Relaxed structures from a DFT study of these cases:
- an O vacancy with added H near the interface of amorphous Al2O3 on amorphous InGaZn4O7
- an O vacancy near the interface of amorphous Al2O3 on amorphous InGaZn4O7

They can include metastable forms and reference structures, such as a clean host or a free molecule. Learned potentials proposed many of the starting structures, and made any amorphous part.

A periodic cell (Al52Ga11HIn11O154Zn44, charge +1), relaxed in r2SCAN:
273
Lattice="11 0 0 0 11 0 0 0 25.5228" pbc="T T T"
Al 3.63 1.325 0.041
Zn 3.536 4.329 0.072
Zn 0.57 1.3 0.236
O 5.487 3.817 0.206
O 8.598 7.752 0.209
Al 10.706 4.537 0.356
Zn 2.26 6.957 0.412
Zn 5.109 8.635 0.424
Ga 6.658 0.49 0.531
Zn 10.541 7.87 0.488
O 7.033 9.722 0.593
In 7.606 5.818 0.716
O 3.222 8.822 0.806
Zn 8.625 2.304 1.448
O 2.998 5.565 1.444
O 6.029 7.193 1.458
O 3.922 1.869 1.699
O 10.43 1.544 1.845
O 6.87 1.362 2.137
O 7.752 3.972 2.089
O 10.862 4.44 2.145
O 0.886 7.581 2.096
In 7.758 8.449 2.15
In 5.687 3.175 2.299
Zn 4.469 6.499 2.384
Zn 1.352 5.672 2.581
O 8.701 6.585 2.579
Zn 2.367 8.894 2.647
Zn 10.729 10.881 2.811
O 9.55 9.351 2.972
O 1.677 10.675 3.029
Ga 3.049 0.945 3.062
Zn 0.333 2.757 3.186
O 4.871 4.863 3.336
Zn 10.496 7.673 3.534
O 3.808 7.898 3.613
In 8.936 4.805 3.658
O 6.96 9.585 3.674
O 2.159 2.424 3.821
O 4.413 10.968 3.805
Zn 6.326 0.599 3.853
O 5.447 2.486 4.416
O 1.947 5.469 4.442
Zn 5.246 8.976 4.448
Ga 8.662 10.023 4.618
O 10.193 3.363 4.72
In 3.415 3.848 4.676
O 10.292 0.172 4.795
Zn 5.728 5.773 4.833
O 0.938 8.385 4.826
O 9.946 6.311 5.036
Zn 2.612 7.299 5.061
Zn 1.036 10.338 5.24
O 7.55 5.018 5.279
O 7.678 0.448 5.364
O 6.355 7.403 5.56
Zn 4.349 0.604 5.67
In 0.37 4.845 5.741
O 8.928 8.648 5.816
Zn 9.43 1.603 5.894
Ga 8.127 6.871 5.91
O 2.49 0.302 6.146
O 4.642 4.68 6.092
In 6.446 3.264 6.181
O 5.044 9.797 6.215
O 1.846 3.623 6.637
In 10.771 7.985 6.581
O 3.29 7.757 6.798
Zn 6.661 10.799 6.92
Zn 1.548 1.694 6.975
O 5.437 1.478 7.07
O 8.193 2.48 7.149
Zn 5.403 8.175 7.238
Zn 2.92 9.65 7.341
O 0.574 6.201 7.41
O 0.814 9.567 7.375
O 10.728 1.549 7.54
O 8.695 6.868 7.726
Zn 4.664 5.151 7.962
O 6.224 4.063 8.216
Zn 2.355 6.853 8.175
O 6.771 9.565 8.404
Zn 9.695 2.894 8.506
Ga 1.952 3.882 8.495
O 5.559 6.785 8.544
Zn 0.059 10.894 8.539
Zn 4.24 1.251 8.578
Zn 6.957 2.36 8.764
Zn 7.263 5.666 8.811
O 2.566 2.179 8.871
Zn 10.202 5.763 8.876
O 3.849 10.36 8.926
O 3.083 5.186 9.092
In 8.372 8.466 9.205
O 8.764 4.498 9.281
O 0.361 4.05 9.369
O 9.482 10.21 9.573
O 2.272 7.825 9.772
O 5.679 1.44 9.951
Zn 5.627 10.205 9.997
O 8.547 2.083 10.096
O 10.278 7.251 10.139
O 1.129 0.053 10.189
Zn 5.533 7.326 10.404
O 7.497 7.041 10.451
Ga 8.434 0.356 10.683
In 2.807 9.674 10.676
In 2.122 1.756 10.942
Ga 0.934 7.367 10.905
Ga 8.382 3.776 10.998
Zn 3.415 5.259 11.093
O 4.684 8.851 11.245
Zn 10.722 10.058 11.227
O 7.113 10.287 11.238
Zn 0.345 4.401 11.335
Ga 5.39 2.5 11.424
O 6.607 3.903 11.415
O 3.681 3.286 11.461
O 3.423 0.391 11.837
O 9.558 4.955 11.82
Zn 8.91 6.916 11.84
O 1.562 5.862 11.879
O 4.914 6.162 11.916
O 1.098 8.9 11.913
O 9.571 0.328 12.143
O 0.585 2.623 12.08
O 9.258 8.676 12.589
Zn 6.372 5.295 12.829
Ga 10.096 1.836 12.958
Zn 4.626 7.833 12.961
Zn 7.64 9.632 12.977
O 5.698 1.588 13.092
O 8.557 2.853 13.15
Al 4.097 0.725 13.423
Zn 3.395 3.95 13.489
Zn 10.913 8.797 13.533
O 7.995 6.168 13.664
Zn 9.378 4.775 13.791
Al 1.765 6.151 13.772
O 2.863 7.594 13.812
O 0.117 6.934 14.044
O 3.17 2.037 14.076
O 6.22 8.267 14.132
Ga 7.014 2.457 14.161
Zn 1.377 2.662 14.23
O 4.154 10.135 14.325
O 6.27 4.13 14.402
O 10.949 1.379 14.466
O 0.057 4.181 14.454
O 7.144 10.578 14.625
O 1.143 9.82 14.659
Al 2.735 9.059 14.805
Al 7.501 7.284 14.971
Al 5.694 9.713 15.262
Al 0.285 0.087 15.543
O 7.765 1.863 15.83
O 1.448 5.955 15.82
Al 10.714 6.968 15.769
O 9.031 7.873 15.809
Al 8.051 0.148 15.983
O 9.664 10.463 15.987
Al 6.008 4.688 16.075
O 1.898 3.29 16.21
Al 0.316 4.301 16.197
O 4.282 5.518 16.229
H 2.095 6.59 16.17
O 4.933 3.088 16.348
O 6.795 6.33 16.275
O 3.035 8.515 16.42
Al 3.448 3.972 16.549
O 5.322 0.063 16.603
O 10.015 5.548 16.555
O 6.345 8.815 16.716
O 0.952 0.569 17.006
O 0.287 8.23 16.975
Al 9.708 9.029 16.997
O 7.478 4.091 17.071
Al 4.89 1.615 17.294
O 10.759 3.122 17.345
Al 1.438 2.111 17.564
Al 7.793 2.42 17.566
Al 8.617 5.314 17.609
Al 1.911 8.629 17.74
O 7.7 10.956 17.75
Al 3.684 6.17 17.803
O 3.254 1.549 17.939
Al 6.483 7.397 17.851
Al 6.077 10.138 17.995
O 3.168 4.524 18.214
O 6.219 2.213 18.401
O 5.173 6.442 18.625
O 7.856 6.563 18.613
O 2.459 7.149 18.563
O 9.482 9.405 18.698
O 9.037 1.871 18.75
O 2.166 9.985 18.817
Al 10.383 3.111 19.103
O 9.238 4.521 19.118
O 6.022 8.754 19.127
Al 9.004 0.135 19.218
Al 3.251 0.323 19.221
O 1.298 2.763 19.234
O 5.043 0.078 19.296
Al 2.564 4 19.827
Al 5.82 3.04 19.875
O 1.144 5.28 20.065
O 0.733 8.36 20.142
Al 10 8.438 20.073
O 6.554 4.615 20.168
Al 8.268 5.557 20.208
O 10.677 0.242 20.275
O 4.058 2.982 20.274
Al 5.294 5.839 20.285
Al 1.994 6.943 20.33
Al 1.172 10.102 20.43
O 9.433 6.898 20.519
O 7.803 10.883 20.536
Al 5.068 8.573 20.616
O 3.635 5.488 20.707
O 2.476 0.316 20.811
Al 6.11 0.27 20.799
O 10.467 3.049 20.967
O 3.338 8.253 20.971
O 6.036 1.97 21.259
O 5.913 7.13 21.291
Al 0.493 4.412 21.438
O 9.463 9.134 21.615
Al 10.757 1.439 21.669
O 5.353 9.938 21.666
Al 4.425 2.514 21.979
O 2.131 3.789 21.975
O 8.368 5.525 22.072
O 1.841 6.612 22.148
Al 9.043 7.28 22.229
Al 8.437 10.481 22.234
O 0.944 10.02 22.373
O 9.256 1.122 22.539
Al 2.366 0.254 22.594
Al 3.287 5.291 22.551
O 4.003 1.047 22.813
Al 2.989 8.015 22.768
O 1.105 1.593 22.896
O 4.743 4.028 22.871
O 10.764 4.811 23.002
O 6.891 0.234 23.084
O 7.662 7.888 23.091
O 4.226 6.773 23.196
Al 5.996 7.188 23.181
O 10.461 7.481 23.295
O 7.552 3.342 23.444
Al 8.941 4.557 23.393
Al 10.655 9.28 23.436
Al 5.112 10.507 23.415
O 3.274 9.779 23.486
Al 7.921 1.62 23.589
Al 1.644 3.221 23.746
Al 0.83 6.332 23.69
O 9.022 9.926 23.899
Al 6.053 4.178 24.082
O 2.269 5.029 24.084
O 5.757 8.829 24.13
O 6.549 5.837 24.286
O 1.958 7.816 24.25
Al 7.749 8.891 24.589
O 3.043 2.694 24.707
Al 2.149 9.533 25.029
O 5.059 0.371 25.118
O 0.411 3.117 25.098
O 0.332 9.5 25.132
O 9.083 4.697 25.169
O 8.049 1.453 25.315
O 2.187 0.297 25.472
O 0.36 6.11 25.451

A periodic cell (Al52Ga11HIn11O154Zn44, charge +1), relaxed in r2SCAN:
273
Lattice="11 0 0 0 11 0 0 0 25.5228" pbc="T T T"
Al 3.617 1.343 0.044
Zn 3.554 4.363 0.073
Zn 0.553 1.324 0.207
O 5.5 3.859 0.193
O 8.57 7.764 0.188
Zn 2.273 6.925 0.338
Al 10.678 4.574 0.358
Zn 5.089 8.637 0.383
Ga 6.643 0.498 0.518
Zn 10.522 7.899 0.478
O 7.004 9.728 0.582
In 7.571 5.827 0.682
O 3.203 8.821 0.789
Zn 8.614 2.308 1.433
O 6.003 7.203 1.44
O 2.986 5.59 1.454
O 3.941 1.87 1.704
O 10.422 1.557 1.837
O 6.867 1.355 2.133
O 7.755 3.976 2.076
O 10.846 4.468 2.15
O 0.854 7.602 2.116
In 7.736 8.454 2.131
In 5.702 3.186 2.285
Zn 4.458 6.517 2.389
Zn 1.342 5.706 2.582
O 8.671 6.594 2.574
Zn 2.366 8.874 2.616
Zn 10.685 10.889 2.771
Ga 3.047 0.95 3.044
O 9.532 9.352 2.974
O 1.663 10.668 3.028
Zn 0.323 2.776 3.177
O 4.872 4.873 3.326
In 8.933 4.815 3.647
Zn 10.481 7.678 3.551
O 3.79 7.902 3.636
O 6.944 9.575 3.677
O 2.15 2.413 3.821
O 4.386 10.975 3.834
Zn 6.304 0.607 3.856
O 5.476 2.497 4.395
O 1.941 5.467 4.451
Zn 5.254 8.949 4.465
Ga 8.649 10.011 4.619
O 10.188 3.366 4.719
In 3.418 3.847 4.652
O 10.29 0.163 4.79
Zn 5.743 5.758 4.829
O 0.936 8.394 4.876
O 9.944 6.321 5.044
Zn 2.614 7.293 5.098
Zn 1.082 10.35 5.063
O 7.56 5.014 5.287
O 7.667 0.433 5.368
O 6.351 7.385 5.594
Zn 4.291 0.538 5.702
In 0.364 4.839 5.748
O 8.923 8.651 5.838
Zn 9.419 1.573 5.905
Ga 8.131 6.863 5.928
O 4.642 4.664 6.079
O 2.423 0.206 6.181
In 6.444 3.242 6.178
O 5.031 9.76 6.231
O 1.811 3.566 6.634
In 10.766 7.986 6.615
O 3.285 7.697 6.857
Zn 6.642 10.785 6.917
Zn 1.505 1.645 6.963
O 5.398 1.453 7.053
O 8.186 2.455 7.155
Zn 5.378 8.15 7.273
O 0.56 6.169 7.435
Zn 2.869 9.592 7.387
O 10.706 1.468 7.579
O 0.862 9.347 7.671
O 8.706 6.87 7.753
Zn 4.68 5.167 7.934
O 6.23 4.053 8.206
Zn 2.284 6.867 8.25
O 6.75 9.58 8.428
Zn 9.695 2.858 8.516
Ga 1.946 3.825 8.486
Zn 4.237 1.187 8.579
O 5.587 6.77 8.596
Zn 0.076 10.83 8.593
Zn 6.952 2.357 8.783
Zn 7.287 5.636 8.829
O 2.566 2.121 8.869
Zn 10.24 5.735 8.941
O 3.091 5.126 9.036
O 3.849 10.293 8.961
In 8.344 8.467 9.188
O 8.787 4.474 9.296
O 0.388 3.997 9.416
O 9.486 10.158 9.619
O 5.657 1.431 9.961
O 2.456 7.571 10.001
Zn 5.65 10.209 10.043
O 8.542 2.054 10.085
O 10.393 7.18 10.239
O 1.152 10.966 10.242
O 7.539 7.047 10.483
Zn 5.571 7.319 10.458
Ga 8.485 0.345 10.728
In 2.824 9.589 10.708
In 2.14 1.694 10.92
Ga 8.425 3.725 11.027
Zn 3.399 5.385 10.967
Ga 1.008 7.27 11.087
O 4.738 8.844 11.313
Zn 10.717 9.949 11.29
O 7.134 10.314 11.294
Ga 5.393 2.498 11.435
O 6.635 3.879 11.406
Zn 0.396 4.364 11.391
O 3.691 3.295 11.512
O 9.598 4.916 11.821
Zn 8.995 6.916 11.837
O 3.44 0.347 11.857
O 4.899 6.113 11.968
O 1.171 8.86 11.995
O 9.66 0.353 12.142
O 0.704 2.596 12.126
O 1.627 5.76 12.059
O 9.368 8.697 12.595
Zn 6.441 5.288 12.801
Ga 10.187 1.834 13.021
Zn 4.675 7.806 13.024
Zn 7.707 9.589 12.993
O 5.701 1.559 13.099
O 8.595 2.797 13.107
Zn 3.475 4.155 13.348
Al 4.229 0.5 13.389
O 8.047 6.169 13.621
Zn 10.993 8.792 13.641
Zn 9.407 4.794 13.804
O 2.934 7.485 13.914
Al 1.757 6.115 14.03
Ga 7.061 2.437 14.139
O 0.144 6.936 14.124
O 6.346 8.26 14.121
Zn 1.523 2.702 14.17
O 3.229 1.595 14.337
O 4.241 9.945 14.333
O 0.172 1.287 14.409
O 0.021 4.064 14.4
O 6.307 4.108 14.363
O 7.19 10.607 14.613
O 1.27 9.725 14.828
Al 2.83 8.903 14.945
H 3.762 2.086 14.991
Al 7.611 7.266 14.963
Al 5.795 9.692 15.266
Al 0.379 0.064 15.588
O 7.817 1.887 15.799
O 9.088 7.879 15.81
O 1.445 5.806 15.887
Al 10.841 6.895 15.877
O 9.712 10.466 15.948
Al 8.114 0.177 15.967
Al 5.992 4.715 16.016
O 1.921 3.198 16.127
Al 0.334 4.301 16.137
O 4.347 5.57 16.056
O 4.776 3.064 16.215
O 6.872 6.325 16.25
Al 3.363 4.132 16.417
O 9.936 5.506 16.486
O 5.304 0.085 16.578
O 3.149 8.291 16.572
O 6.391 8.85 16.72
O 7.397 4.078 17.047
O 0.305 8.23 17.03
Al 9.734 9.037 16.982
O 0.894 0.564 17.102
Al 4.83 1.647 17.265
O 10.782 3.14 17.313
Al 8.523 5.343 17.54
Al 3.534 6.461 17.47
Al 1.431 2.13 17.552
Al 7.755 2.416 17.555
O 7.696 0.035 17.721
Al 6.444 7.433 17.834
Al 1.886 8.605 17.822
O 3.22 1.543 17.937
O 3.118 4.709 18.049
Al 6.076 10.193 17.992
O 6.15 2.262 18.349
O 5.037 6.548 18.465
O 7.787 6.578 18.595
O 2.394 7.158 18.634
O 9.023 1.92 18.735
O 9.459 9.451 18.671
O 2.182 9.995 18.826
Al 10.371 3.176 19.062
O 9.191 4.558 19.064
O 6.003 8.804 19.114
Al 9.006 0.185 19.207
Al 3.24 0.346 19.227
O 1.306 2.854 19.193
O 5.033 0.117 19.293
Al 2.554 4.141 19.637
Al 5.754 3.107 19.826
O 6.474 4.691 20.086
O 1.116 5.294 20.085
Al 5.2 5.924 20.123
Al 9.97 8.49 20.057
O 3.993 3.084 20.189
Al 8.221 5.593 20.16
O 0.699 8.397 20.152
O 10.66 0.266 20.267
Al 1.981 6.953 20.349
Al 1.158 10.124 20.431
O 9.363 6.959 20.476
O 7.782 10.941 20.516
Al 5.028 8.633 20.594
O 3.577 5.553 20.671
Al 6.088 0.338 20.808
O 2.439 0.366 20.805
O 10.469 3.057 20.938
O 3.299 8.32 20.985
O 5.942 2.043 21.215
O 5.845 7.156 21.222
Al 0.537 4.368 21.44
O 9.446 9.179 21.609
Al 10.739 1.458 21.663
O 5.32 9.991 21.653
Al 4.296 2.598 21.916
O 8.365 5.534 22.033
O 2.162 3.784 22.054
O 1.823 6.635 22.157
Al 9.015 7.296 22.193
Al 8.407 10.518 22.213
O 0.92 10.055 22.373
O 9.238 1.149 22.534
Al 3.275 5.328 22.543
Al 2.336 0.297 22.591
O 3.956 1.116 22.796
Al 2.963 8.06 22.763
O 1.066 1.619 22.924
O 4.71 4.07 22.854
O 6.856 0.295 23.037
O 10.772 4.811 22.99
O 7.629 7.905 23.045
Al 5.966 7.208 23.119
O 4.199 6.82 23.188
O 10.427 7.501 23.273
O 7.541 3.372 23.424
Al 8.939 4.577 23.361
Al 10.613 9.307 23.413
Al 5.08 10.557 23.393
O 3.248 9.829 23.493
Al 7.9 1.653 23.574
Al 0.796 6.357 23.671
Al 1.631 3.262 23.78
O 8.972 9.948 23.885
Al 6.035 4.205 24.041
O 2.269 5.088 24.118
O 5.745 8.865 24.098
O 6.522 5.868 24.247
O 1.919 7.862 24.238
Al 7.71 8.894 24.56
O 3.014 2.725 24.752
Al 2.117 9.559 25.028
O 5.046 0.405 25.098
O 0.389 3.152 25.118
O 9.066 4.729 25.144
O 0.293 9.537 25.121
O 8.026 1.47 25.3
O 0.335 6.145 25.445
O 2.174 0.312 25.516

A periodic cell (Al52Ga11HIn11O154Zn44, charge +1), relaxed in r2SCAN:
273
Lattice="11 0 0 0 11 0 0 0 25.5228" pbc="T T T"
O 2.177 0.334 0.006
Al 3.622 1.362 0.065
Zn 3.571 4.396 0.072
Zn 0.554 1.335 0.237
O 5.521 3.891 0.191
O 8.568 7.766 0.19
Al 10.686 4.585 0.374
Zn 2.249 6.977 0.399
Zn 5.09 8.652 0.403
Ga 6.647 0.51 0.527
Zn 10.519 7.912 0.47
O 7.002 9.739 0.6
In 7.57 5.824 0.681
O 3.208 8.852 0.81
Zn 8.623 2.313 1.449
O 6.013 7.204 1.442
O 2.991 5.603 1.459
O 3.949 1.884 1.722
O 10.422 1.558 1.86
O 6.873 1.372 2.139
O 7.758 3.986 2.084
O 0.873 7.605 2.097
In 7.746 8.454 2.139
O 10.849 4.477 2.164
In 5.699 3.193 2.291
Zn 4.469 6.517 2.392
Zn 1.353 5.703 2.597
O 8.699 6.602 2.577
Zn 2.362 8.896 2.651
Zn 10.721 10.894 2.82
O 9.539 9.362 2.974
Ga 3.049 0.95 3.064
O 1.673 10.679 3.054
Zn 0.336 2.779 3.186
O 4.88 4.874 3.336
Zn 10.484 7.677 3.533
O 3.796 7.899 3.632
In 8.947 4.819 3.651
O 6.951 9.57 3.681
Zn 6.326 0.593 3.841
O 2.16 2.429 3.824
O 4.413 10.966 3.805
O 5.447 2.486 4.419
O 1.948 5.457 4.458
Zn 5.237 8.974 4.45
Ga 8.658 10.007 4.625
O 10.2 3.364 4.728
In 3.43 3.847 4.669
O 10.292 0.157 4.813
Zn 5.739 5.772 4.84
O 0.94 8.37 4.836
O 9.954 6.308 5.052
Zn 2.615 7.284 5.085
Zn 1.049 10.322 5.223
O 7.56 5.016 5.281
O 7.667 0.43 5.361
O 6.366 7.398 5.582
Zn 4.345 0.609 5.662
In 0.377 4.831 5.764
O 8.933 8.642 5.835
Zn 9.435 1.582 5.899
Ga 8.139 6.861 5.926
O 2.49 0.29 6.145
O 4.653 4.671 6.096
In 6.458 3.255 6.176
O 4.998 9.775 6.223
In 10.78 7.965 6.595
O 1.843 3.598 6.673
O 3.296 7.696 6.835
Zn 6.638 10.777 6.9
Zn 1.532 1.672 6.965
O 5.435 1.461 7.075
O 8.203 2.465 7.136
Zn 5.396 8.146 7.245
Zn 2.948 9.62 7.314
O 0.58 6.18 7.442
O 0.859 9.514 7.404
O 10.731 1.499 7.572
O 8.721 6.855 7.748
Zn 4.682 5.13 7.968
O 6.242 4.031 8.218
Zn 2.352 6.813 8.225
O 6.74 9.554 8.388
Zn 9.706 2.864 8.503
Ga 1.971 3.829 8.533
Zn 4.233 1.19 8.572
O 5.602 6.753 8.554
Zn 0.096 10.839 8.564
Zn 6.953 2.314 8.749
Zn 7.302 5.617 8.812
O 2.567 2.115 8.904
Zn 10.252 5.731 8.945
O 3.85 10.3 8.933
O 3.122 5.117 9.123
In 8.317 8.45 9.183
O 8.799 4.457 9.292
O 0.399 4.016 9.432
O 9.52 10.112 9.562
O 5.681 1.38 9.948
O 2.364 7.666 9.894
Zn 5.639 10.19 10.016
O 8.548 2.021 10.057
O 1.132 10.932 10.235
O 10.391 7.154 10.263
Zn 5.562 7.269 10.412
O 7.541 7.005 10.46
Ga 8.492 0.296 10.648
In 2.824 9.586 10.672
In 2.134 1.651 10.954
Ga 8.411 3.693 11.004
Zn 3.461 5.189 11.124
Ga 1.034 7.241 11.058
O 7.184 10.197 11.202
O 4.732 8.811 11.253
Zn 10.722 9.882 11.272
Ga 5.406 2.431 11.426
O 6.623 3.836 11.396
Zn 0.389 4.331 11.409
O 3.7 3.218 11.534
O 3.465 0.298 11.824
O 9.584 4.874 11.826
Zn 8.979 6.867 11.824
O 4.946 6.123 11.944
O 1.655 5.736 12.045
O 1.197 8.813 12.015
O 9.613 0.265 12.105
O 0.638 2.535 12.1
O 9.369 8.627 12.621
Zn 6.409 5.224 12.807
Ga 10.137 1.759 12.963
Zn 4.729 7.836 12.956
Zn 7.75 9.616 12.965
O 5.708 1.5 13.081
O 8.565 2.737 13.069
Al 4.124 0.591 13.417
Zn 3.479 3.752 13.559
O 8.023 6.116 13.625
Zn 0 8.717 13.626
Zn 9.352 4.699 13.79
Al 1.829 6.01 13.962
O 3.069 7.39 14.024
O 3.198 1.852 14.123
Ga 7.056 2.357 14.118
O 0.242 6.879 14.149
O 6.336 8.283 14.114
Zn 1.401 2.489 14.258
O 0.02 1.146 14.399
O 10.948 3.942 14.414
O 6.329 4.045 14.383
O 4.194 10.001 14.36
O 7.21 10.627 14.583
O 1.257 9.658 14.831
Al 7.581 7.236 14.939
Al 2.839 8.894 14.954
H 4.032 6.382 15.195
Al 5.791 9.746 15.231
Al 0.324 10.965 15.596
O 7.821 1.87 15.797
O 1.526 5.65 15.846
O 9.07 7.786 15.819
Al 10.902 6.839 15.879
Al 8.108 0.157 15.976
Al 6.069 4.644 16.044
O 4.23 5.818 15.976
O 9.672 10.377 15.989
Al 0.28 4.188 16.134
O 1.853 3.133 16.158
O 6.739 6.331 16.2
O 4.735 3.381 16.347
Al 3.144 4.313 16.26
O 10.019 5.475 16.538
O 5.317 0.187 16.552
O 3.117 8.311 16.609
O 6.381 8.908 16.703
O 0.293 8.184 17.044
Al 9.687 8.944 17.006
O 0.898 0.507 17.074
O 7.498 4.072 17.05
Al 4.773 1.79 17.152
O 10.697 3.049 17.323
Al 1.426 2.073 17.556
Al 7.758 2.371 17.562
Al 8.629 5.298 17.605
Al 3.508 6.558 17.565
O 7.686 0.082 17.739
Al 6.448 7.45 17.801
Al 1.846 8.662 17.849
O 3.218 1.544 17.919
O 3.069 4.822 17.963
Al 6.045 10.256 17.989
O 6.117 2.292 18.296
O 5.055 6.536 18.45
O 7.812 6.573 18.531
O 2.374 7.237 18.69
O 9.435 9.447 18.68
O 8.978 1.935 18.814
O 2.183 10.035 18.852
O 1.313 2.897 19.149
Al 10.369 3.148 19.089
O 9.247 4.58 19.137
O 5.975 8.814 19.08
Al 8.988 0.188 19.228
Al 3.265 0.381 19.239
O 5.038 0.119 19.333
Al 2.559 4.197 19.556
Al 5.75 3.123 19.791
O 3.987 3.141 20.132
O 6.492 4.709 20.074
O 1.137 5.31 20.106
Al 5.217 5.942 20.129
Al 9.964 8.536 20.09
Al 8.219 5.615 20.179
O 0.69 8.426 20.176
O 10.659 0.271 20.266
Al 1.98 6.985 20.392
O 9.296 7.027 20.477
Al 1.17 10.152 20.451
O 7.774 10.929 20.541
Al 5.031 8.665 20.591
O 3.585 5.592 20.656
O 2.437 0.418 20.812
Al 6.086 0.364 20.85
O 10.519 3.033 20.949
O 3.301 8.355 21.007
O 5.914 2.077 21.191
O 5.86 7.183 21.213
Al 0.589 4.34 21.446
Al 10.752 1.441 21.691
O 9.477 9.216 21.654
O 5.328 9.998 21.677
Al 4.243 2.649 21.886
O 8.402 5.545 22.045
O 2.222 3.765 22.067
O 1.84 6.652 22.177
Al 9.02 7.306 22.215
Al 8.398 10.529 22.24
O 0.924 10.095 22.38
O 9.242 1.155 22.549
Al 3.296 5.348 22.546
Al 2.347 0.329 22.604
O 3.963 1.15 22.785
O 4.729 4.103 22.834
Al 2.981 8.084 22.787
O 6.848 0.333 23.03
O 1.072 1.638 22.952
O 10.811 4.796 22.991
O 7.633 7.934 23.044
Al 5.976 7.233 23.121
O 4.216 6.84 23.186
O 10.443 7.508 23.277
O 7.558 3.389 23.42
Al 8.973 4.575 23.366
Al 10.608 9.327 23.41
Al 5.078 10.582 23.407
O 3.252 9.858 23.507
Al 7.906 1.673 23.586
Al 0.82 6.366 23.688
Al 1.647 3.278 23.805
O 8.962 9.966 23.912
Al 6.047 4.224 24.029
O 2.284 5.101 24.117
O 5.75 8.883 24.114
O 6.537 5.887 24.235
O 1.939 7.877 24.258
Al 7.705 8.905 24.578
O 3.038 2.747 24.765
Al 2.121 9.581 25.044
O 5.05 0.427 25.105
O 0.409 3.165 25.146
O 9.08 4.734 25.147
O 0.296 9.55 25.116
O 8.026 1.486 25.308
O 0.338 6.154 25.448
